Relaxed surfaces of Ti3Re2Au (P4/mmm)

Miller indices refer to the conventional cell with roughly a = 3.2 Å, c = 9.4 Å. A slab's termination, or an adsorbate's site, needn't be the most stable one. Unless it was free, the lattice is the bulk crystal's, which may come from another functional.

A (110) slab (4 Au, 8 Re and 12 Ti atoms), relaxed in r2SCAN:
24
Lattice="4.4772 0 0 0 9.3443 0 0 0 21.4159" pbc="T T F"
Ti 2.239 2.903 7.362
Au 0 4.672 7.35
Ti 2.239 6.441 7.362
Ti 2.239 0 7.485
Re 0 1.508 7.501
Re 0 7.836 7.501
Ti 0 2.983 9.538
Ti 0 6.361 9.538
Ti 0 0 9.605
Re 2.239 1.591 9.611
Au 2.239 4.672 9.558
Re 2.239 7.754 9.611
Ti 2.239 0 11.811
Re 0 1.591 11.805
Re 0 7.754 11.805
Ti 2.239 2.983 11.878
Au 0 4.672 11.858
Ti 2.239 6.361 11.878
Ti 0 0 13.931
Re 2.239 1.508 13.915
Re 2.239 7.836 13.915
Ti 0 2.903 14.054
Au 2.239 4.672 14.066
Ti 0 6.441 14.054

A (110) slab with F added as an adsorbate (8 Au, 1 F, 16 Re and 24 Ti atoms), relaxed in r2SCAN with the first 24 atoms held:
49
Lattice="8.9545 0 0 0 9.3443 0 0 0 21.4159" pbc="T T F"
Ti 2.239 2.903 6.112
Ti 6.716 2.903 6.112
Au 0 4.672 6.1
Au 4.477 4.672 6.1
Ti 2.239 6.441 6.112
Ti 6.716 6.441 6.112
Ti 2.239 0 6.235
Ti 6.716 0 6.235
Re 0 1.508 6.251
Re 4.477 1.508 6.251
Re 0 7.836 6.251
Re 4.477 7.836 6.251
Ti 0 2.983 8.288
Ti 4.477 2.983 8.288
Au 2.239 4.672 8.308
Au 6.716 4.672 8.308
Ti 0 6.361 8.288
Ti 4.477 6.361 8.288
Ti 0 0 8.355
Ti 4.477 0 8.355
Re 2.239 1.591 8.361
Re 6.716 1.591 8.361
Re 2.239 7.754 8.361
Re 6.716 7.754 8.361
Re 4.482 7.759 10.536
Ti 6.715 0.005 10.551
Re 4.477 1.593 10.55
Re 8.951 1.583 10.561
Ti 2.23 2.985 10.624
Ti 6.716 2.98 10.62
Au 4.472 4.672 10.597
Au 8.944 4.678 10.625
Ti 2.234 6.358 10.643
Ti 6.703 6.362 10.601
Re 8.949 7.756 10.592
Ti 2.246 9.341 10.57
Re 6.647 7.855 12.646
Ti 4.443 0.001 12.68
Ti 8.946 0.021 12.744
Re 2.243 1.545 12.657
Re 6.731 1.488 12.671
Re 2.366 7.796 12.66
Ti 4.477 2.912 12.803
Ti 8.934 2.905 12.812
Au 2.218 4.665 12.818
Au 6.707 4.663 12.797
Ti 4.471 6.425 12.811
Ti 8.823 6.46 12.844
F 0.676 7.847 14.089

A (110) slab with F added as an adsorbate (8 Au, 1 F, 16 Re and 24 Ti atoms), relaxed in r2SCAN with the first 24 atoms held:
49
Lattice="8.9545 0 0 0 9.3443 0 0 0 21.4159" pbc="T T F"
Ti 2.239 2.903 6.112
Ti 6.716 2.903 6.112
Au 0 4.672 6.1
Au 4.477 4.672 6.1
Ti 2.239 6.441 6.112
Ti 6.716 6.441 6.112
Ti 2.239 0 6.235
Ti 6.716 0 6.235
Re 0 1.508 6.251
Re 4.477 1.508 6.251
Re 0 7.836 6.251
Re 4.477 7.836 6.251
Ti 0 2.983 8.288
Ti 4.477 2.983 8.288
Au 2.239 4.672 8.308
Au 6.716 4.672 8.308
Ti 0 6.361 8.288
Ti 4.477 6.361 8.288
Ti 0 0 8.355
Ti 4.477 0 8.355
Re 2.239 1.591 8.361
Re 6.716 1.591 8.361
Re 2.239 7.754 8.361
Re 6.716 7.754 8.361
Re 4.477 1.583 10.543
Re 0 1.593 10.6
Ti 2.253 2.98 10.622
Ti 6.702 2.98 10.622
Au 0 4.672 10.607
Au 4.477 4.674 10.6
Ti 2.235 6.361 10.623
Ti 6.719 6.361 10.623
Re 0 7.756 10.554
Re 4.477 7.752 10.552
Ti 2.244 9.341 10.563
Ti 6.71 9.341 10.563
Re 2.354 1.53 12.664
Re 6.601 1.53 12.664
Re 2.225 7.827 12.661
Re 6.729 7.827 12.661
Ti 0 9.287 12.729
Ti 4.477 9.343 12.681
Ti 0 2.94 12.777
Ti 4.477 2.92 12.824
Au 2.23 4.673 12.802
Au 6.725 4.673 12.802
Ti 0 6.421 12.816
Ti 4.477 6.427 12.81
F 0 1.478 14.124

A (110) slab with F added as an adsorbate (8 Au, 1 F, 16 Re and 24 Ti atoms), relaxed in r2SCAN with the first 24 atoms held:
49
Lattice="8.9545 0 0 0 9.3443 0 0 0 21.4159" pbc="T T F"
Ti 2.239 2.903 6.112
Ti 6.716 2.903 6.112
Au 0 4.672 6.1
Au 4.477 4.672 6.1
Ti 2.239 6.441 6.112
Ti 6.716 6.441 6.112
Ti 2.239 0 6.235
Ti 6.716 0 6.235
Re 0 1.508 6.251
Re 4.477 1.508 6.251
Re 0 7.836 6.251
Re 4.477 7.836 6.251
Ti 0 2.983 8.288
Ti 4.477 2.983 8.288
Au 2.239 4.672 8.308
Au 6.716 4.672 8.308
Ti 0 6.361 8.288
Ti 4.477 6.361 8.288
Ti 0 0 8.355
Ti 4.477 0 8.355
Re 2.239 1.591 8.361
Re 6.716 1.591 8.361
Re 2.239 7.754 8.361
Re 6.716 7.754 8.361
Re 0 1.598 10.53
Re 4.477 1.593 10.547
Re 4.477 7.758 10.549
Ti 2.233 0.013 10.559
Ti 6.721 0.013 10.559
Ti 2.21 2.986 10.635
Ti 6.744 2.986 10.635
Au 4.477 4.671 10.565
Ti 2.234 6.367 10.62
Ti 6.72 6.367 10.62
Re 0 7.76 10.559
Au 0 4.669 10.677
Ti 0 0.034 12.663
Re 2.241 1.516 12.655
Re 6.714 1.516 12.655
Re 2.238 7.847 12.662
Re 6.717 7.847 12.662
Ti 4.477 9.343 12.675
Ti 4.477 2.905 12.777
Au 2.265 4.715 12.788
Au 6.69 4.715 12.788
Ti 4.477 6.448 12.789
Ti 0 6.467 12.83
Ti 0 2.964 13.083
F 0 3.602 14.767
